Relaxed structures: P-3m1 CaMg2Sb2(0001) on F-43m SiGe(110)

7 cells of CaMg2Sb2(0001) on 6 of SiGe(110), with [1-100] along [1-10]; the film is strained by +1.9% and −2.9% in the plane and +0.4% along its normal. The learned potential PET-MAD placed the film on the substrate, for up to three pairs of terminations. DFT then relaxed up to 6 Å on each side of the interface, with the rest of the substrate held and the rest of the film rigid, and the same atoms of each slab alone.

The interface (21 Ca, 72 Ge, 12 H, 42 Mg, 42 Sb and 72 Si atoms), relaxed in r2SCAN+rVV10:
261
Lattice="-7.8213 0 0 -3.9106 -16.5915 0 0 0 60.48" pbc="T T F"
H -9.77 -12.951 7.536
H -5.859 -12.951 7.536
H -5.859 -7.421 7.536
H -1.949 -7.421 7.536
H -5.859 -1.89 7.536
H -1.949 -1.89 7.536
H -7.808 -16.072 7.566
H -3.897 -16.072 7.566
H -7.807 -10.541 7.566
H -3.897 -10.541 7.566
H -7.807 -5.011 7.566
H -3.897 -5.011 7.566
Si -7.814 -15.193 8.773
Si -3.903 -15.193 8.773
Ge -9.769 -13.844 8.788
Ge -5.858 -13.844 8.788
Si -7.814 -9.662 8.773
Si -3.903 -9.662 8.773
Ge -9.769 -8.313 8.788
Ge -5.858 -8.313 8.788
Si -7.814 -4.132 8.773
Si -3.903 -4.132 8.773
Ge -5.858 -2.783 8.788
Ge -1.948 -2.783 8.788
Ge -11.725 -16.589 10.708
Ge -7.814 -16.589 10.708
Si -9.771 -12.438 10.708
Si -5.86 -12.438 10.708
Ge -7.814 -11.059 10.708
Ge -3.903 -11.059 10.708
Si -5.86 -6.908 10.708
Si -1.95 -6.908 10.708
Ge -7.814 -5.528 10.708
Ge -3.903 -5.528 10.708
Si -5.86 -1.377 10.708
Si -1.95 -1.377 10.708
Si -7.819 -15.208 12.661
Si -3.908 -15.208 12.661
Ge -9.773 -13.825 12.663
Ge -5.862 -13.825 12.663
Si -7.819 -9.677 12.661
Si -3.908 -9.677 12.661
Ge -9.773 -8.294 12.663
Ge -5.862 -8.294 12.663
Si -7.819 -4.147 12.661
Si -3.908 -4.147 12.661
Ge -5.862 -2.764 12.663
Ge -1.952 -2.764 12.663
Si -9.777 -12.444 14.617
Si -5.866 -12.444 14.617
Ge -7.821 -11.061 14.617
Ge -3.911 -11.061 14.617
Si -5.866 -6.913 14.617
Si -1.955 -6.913 14.617
Ge -7.821 -5.53 14.617
Ge -3.911 -5.53 14.617
Si -5.866 -1.383 14.617
Si -1.955 -1.383 14.617
Ge -3.911 0 14.617
Ge 0 0 14.617
Si -7.821 -15.209 16.572
Si -3.911 -15.209 16.572
Ge -9.777 -13.826 16.572
Ge -5.866 -13.826 16.572
Si -7.821 -9.678 16.572
Si -3.911 -9.678 16.572
Ge -5.866 -8.296 16.572
Ge -1.955 -8.296 16.572
Si -7.821 -4.148 16.572
Si -3.911 -4.148 16.572
Ge -5.866 -2.765 16.572
Ge -1.955 -2.765 16.572
Si -9.777 -12.444 18.527
Si -5.866 -12.444 18.527
Ge -7.821 -11.061 18.527
Ge -3.911 -11.061 18.527
Si -5.866 -6.913 18.527
Si -1.955 -6.913 18.527
Ge -7.821 -5.53 18.527
Ge -3.911 -5.53 18.527
Si -5.866 -1.383 18.527
Si -1.955 -1.383 18.527
Ge -3.911 0 18.527
Ge 0 0 18.527
Si -7.821 -15.209 20.483
Si -3.911 -15.209 20.483
Ge -9.777 -13.826 20.483
Ge -5.866 -13.826 20.483
Si -7.821 -9.678 20.483
Si -3.911 -9.678 20.483
Ge -5.866 -8.296 20.483
Ge -1.955 -8.296 20.483
Si -7.821 -4.148 20.483
Si -3.911 -4.148 20.483
Ge -5.866 -2.765 20.483
Ge -1.955 -2.765 20.483
Si -9.777 -12.444 22.438
Si -5.866 -12.444 22.438
Ge -7.821 -11.061 22.438
Ge -3.911 -11.061 22.438
Si -5.866 -6.913 22.438
Si -1.955 -6.913 22.438
Ge -7.821 -5.53 22.438
Ge -3.911 -5.53 22.438
Si -5.866 -1.383 22.438
Si -1.955 -1.383 22.438
Ge -3.911 0 22.438
Ge 0 0 22.438
Si -7.821 -15.209 24.393
Si -3.911 -15.209 24.393
Ge -9.777 -13.826 24.393
Ge -5.866 -13.826 24.393
Si -7.821 -9.678 24.393
Si -3.911 -9.678 24.393
Ge -5.866 -8.296 24.393
Ge -1.955 -8.296 24.393
Si -7.821 -4.148 24.393
Si -3.911 -4.148 24.393
Ge -5.866 -2.765 24.393
Ge -1.955 -2.765 24.393
Ge -7.827 -11.079 26.344
Ge -3.906 -11.069 26.348
Si -5.857 -6.906 26.34
Ge -7.841 -5.566 26.317
Ge -3.889 -5.543 26.323
Si -5.865 -1.367 26.314
Ge -3.91 0.001 26.336
Ge -0.003 0.001 26.33
Si -9.776 -12.478 26.421
Si -5.871 -12.461 26.383
Si -1.96 -6.963 26.409
Si -1.952 -1.377 26.385
Si -7.813 -4.112 28.236
Ge -5.851 -2.761 28.214
Si -7.837 -15.258 28.343
Si -3.917 -15.272 28.323
Ge -5.869 -13.893 28.335
Si -7.77 -9.708 28.295
Si -3.942 -9.716 28.317
Ge -5.864 -8.278 28.278
Si -3.913 -4.163 28.256
Ge -9.754 -8.361 28.409
Ge -1.971 -2.766 28.361
Ge -9.799 -13.863 28.45
Ge -7.688 -5.749 29.923
Ge -4.001 -0.215 30.13
Ge -3.949 -5.461 30.209
Ge -11.66 -16.587 30.287
Si -5.906 -12.481 30.286
Si -9.814 -12.268 30.344
Ge -4.01 -10.982 30.326
Ge -7.816 -10.943 30.31
Si -5.743 -7.029 30.341
Si -1.97 -6.803 30.334
Si -5.938 -1.59 30.273
Si -1.897 -1.356 30.38
Mg -10.974 -14.813 32.238
Mg -3.454 -9.727 32.531
Mg -6.754 -2.649 32.503
Mg -7.201 -16.445 32.628
Mg -6.823 -7.465 32.649
Mg -3.368 -4.747 32.597
Sb -5.821 -13.969 32.654
Mg -7.189 -11.46 32.746
Sb -1.8 -2.361 32.907
Sb -1.879 -7.35 32.985
Sb -9.835 -12.28 33.177
Sb -5.851 -4.941 33.773
Sb -5.773 -0.178 33.766
Sb -5.756 -9.598 34.078
Ca -8.463 -14.314 35.245
Ca -4.518 -12.134 35.23
Ca -8.441 -4.952 35.27
Ca -4.511 -2.551 35.326
Ca -0.571 -0.272 35.326
Ca -8.497 -9.598 35.36
Ca -4.464 -7.195 35.372
Sb -11.059 -14.402 37.133
Sb -7.146 -12.042 37.137
Sb -3.207 -0.161 37.124
Sb -3.219 -9.662 37.169
Sb -7.152 -7.27 37.181
Sb -3.196 -4.893 37.158
Sb -7.148 -2.551 37.164
Mg -5.879 -14.393 38.087
Mg -9.79 -12.023 38.087
Mg -5.879 -9.652 38.087
Mg -1.968 -7.282 38.087
Mg -5.879 -4.912 38.087
Mg -1.968 -2.542 38.087
Mg -5.879 -0.172 38.087
Mg -11.028 -14.394 40.057
Mg -7.117 -12.023 40.057
Mg -3.207 -9.653 40.057
Mg -7.117 -7.283 40.057
Mg -3.207 -4.913 40.057
Mg -7.117 -2.543 40.057
Mg -3.207 -0.172 40.057
Sb -5.852 -14.393 40.996
Sb -9.763 -12.023 40.996
Sb -5.852 -9.653 40.996
Sb -1.942 -7.283 40.996
Sb -5.853 -4.913 40.996
Sb -1.942 -2.542 40.996
Sb -5.852 -0.172 40.996
Ca -8.454 -14.394 42.858
Ca -4.543 -12.024 42.858
Ca -8.454 -9.653 42.858
Ca -4.543 -7.283 42.858
Ca -8.454 -4.913 42.858
Ca -4.543 -2.543 42.858
Ca -0.633 -0.173 42.858
Sb -11.055 -14.393 44.72
Sb -7.144 -12.023 44.72
Sb -3.234 -9.652 44.72
Sb -7.144 -7.282 44.72
Sb -3.234 -4.912 44.72
Sb -7.144 -2.542 44.72
Sb -3.234 -0.171 44.72
Mg -5.879 -14.393 45.658
Mg -9.79 -12.023 45.658
Mg -5.879 -9.652 45.658
Mg -1.968 -7.282 45.658
Mg -5.879 -4.912 45.658
Mg -1.968 -2.542 45.658
Mg -5.879 -0.172 45.658
Mg -11.028 -14.394 47.629
Mg -7.117 -12.023 47.629
Mg -3.207 -9.653 47.629
Mg -7.117 -7.283 47.629
Mg -3.207 -4.913 47.629
Mg -7.117 -2.543 47.629
Mg -3.207 -0.172 47.629
Sb -5.852 -14.393 48.567
Sb -9.763 -12.023 48.567
Sb -5.852 -9.653 48.567
Sb -1.942 -7.283 48.567
Sb -5.853 -4.913 48.567
Sb -1.942 -2.542 48.567
Sb -5.852 -0.172 48.567
Ca -8.465 -14.394 50.404
Ca -4.554 -12.024 50.404
Ca -8.465 -9.654 50.404
Ca -4.554 -7.284 50.404
Ca -8.465 -4.913 50.404
Ca -4.554 -2.543 50.404
Ca -0.644 -0.173 50.404
Sb -11.056 -14.395 52.369
Sb -7.145 -12.025 52.369
Sb -3.235 -9.654 52.369
Sb -7.145 -7.284 52.369
Sb -3.235 -4.914 52.369
Sb -7.145 -2.544 52.369
Sb -3.235 -0.174 52.369
Mg -5.889 -14.393 52.981
Mg -9.8 -12.022 52.981
Mg -5.889 -9.652 52.981
Mg -1.978 -7.282 52.981
Mg -5.889 -4.912 52.981
Mg -1.978 -2.542 52.981
Mg -5.889 -0.171 52.981

The strained slab of P-3m1 CaMg2Sb2(0001) alone (21 Ca, 42 Mg and 42 Sb atoms), relaxed in r2SCAN+rVV10:
105
Lattice="-7.8213 0 0 -3.9106 -16.5915 0 0 0 33.6" pbc="T T F"
Mg -11.043 -14.307 6.68
Mg -7.135 -11.935 6.681
Mg -3.224 -9.565 6.681
Mg -7.134 -7.195 6.679
Mg -3.224 -4.825 6.682
Mg -7.133 -2.454 6.678
Mg -3.22 -0.085 6.679
Sb -5.873 -14.307 7.294
Sb -9.786 -11.936 7.295
Sb -5.875 -9.566 7.294
Sb -1.963 -7.196 7.294
Sb -5.875 -4.825 7.291
Sb -1.962 -2.456 7.293
Sb -5.872 -0.085 7.29
Ca -8.453 -14.312 9.257
Ca -4.542 -11.94 9.256
Ca -8.453 -9.571 9.258
Ca -4.54 -7.2 9.258
Ca -8.451 -4.83 9.257
Ca -4.543 -2.459 9.255
Ca -0.632 -0.09 9.257
Sb -11.068 -14.311 11.096
Sb -7.158 -11.94 11.095
Sb -3.247 -9.57 11.096
Sb -7.157 -7.199 11.095
Sb -3.247 -4.83 11.095
Sb -7.157 -2.459 11.096
Sb -3.247 -0.089 11.096
Mg -5.898 -14.311 12.028
Mg -9.809 -11.941 12.028
Mg -5.898 -9.571 12.028
Mg -1.987 -7.2 12.028
Mg -5.898 -4.83 12.028
Mg -1.987 -2.46 12.028
Mg -5.898 -0.09 12.028
Mg -11.047 -14.312 13.998
Mg -7.136 -11.942 13.998
Mg -3.225 -9.572 13.998
Mg -7.136 -7.201 13.998
Mg -3.225 -4.831 13.998
Mg -7.136 -2.461 13.998
Mg -3.225 -0.091 13.998
Sb -5.871 -14.312 14.937
Sb -9.782 -11.942 14.937
Sb -5.871 -9.571 14.937
Sb -1.961 -7.201 14.937
Sb -5.871 -4.831 14.937
Sb -1.961 -2.461 14.937
Sb -5.871 -0.09 14.937
Ca -8.473 -14.312 16.8
Ca -4.562 -11.942 16.8
Ca -8.473 -9.572 16.8
Ca -4.562 -7.202 16.8
Ca -8.473 -4.831 16.8
Ca -4.562 -2.461 16.8
Ca -0.652 -0.091 16.8
Sb -11.074 -14.311 18.662
Sb -7.163 -11.941 18.662
Sb -3.253 -9.571 18.662
Sb -7.163 -7.2 18.662
Sb -3.253 -4.83 18.662
Sb -7.163 -2.46 18.662
Sb -3.253 -0.09 18.662
Mg -5.898 -14.311 19.6
Mg -9.809 -11.941 19.6
Mg -5.898 -9.571 19.6
Mg -1.987 -7.2 19.6
Mg -5.898 -4.83 19.6
Mg -1.987 -2.46 19.6
Mg -5.898 -0.09 19.6
Mg -11.047 -14.312 21.57
Mg -7.136 -11.942 21.57
Mg -3.225 -9.572 21.57
Mg -7.136 -7.201 21.57
Mg -3.225 -4.831 21.57
Mg -7.136 -2.461 21.57
Mg -3.225 -0.091 21.57
Sb -5.871 -14.312 22.509
Sb -9.782 -11.942 22.509
Sb -5.871 -9.571 22.509
Sb -1.961 -7.201 22.509
Sb -5.871 -4.831 22.509
Sb -1.961 -2.461 22.509
Sb -5.871 -0.09 22.509
Ca -8.484 -14.312 24.346
Ca -4.573 -11.942 24.346
Ca -8.484 -9.572 24.346
Ca -4.573 -7.202 24.346
Ca -8.484 -4.832 24.346
Ca -4.573 -2.462 24.346
Ca -0.663 -0.091 24.346
Sb -11.075 -14.313 26.31
Sb -7.164 -11.943 26.31
Sb -3.254 -9.573 26.31
Sb -7.164 -7.202 26.31
Sb -3.254 -4.832 26.31
Sb -7.164 -2.462 26.31
Sb -3.254 -0.092 26.31
Mg -5.908 -14.311 26.922
Mg -9.819 -11.941 26.922
Mg -5.908 -9.57 26.922
Mg -1.997 -7.2 26.922
Mg -5.908 -4.83 26.922
Mg -1.997 -2.46 26.922
Mg -5.908 -0.09 26.922
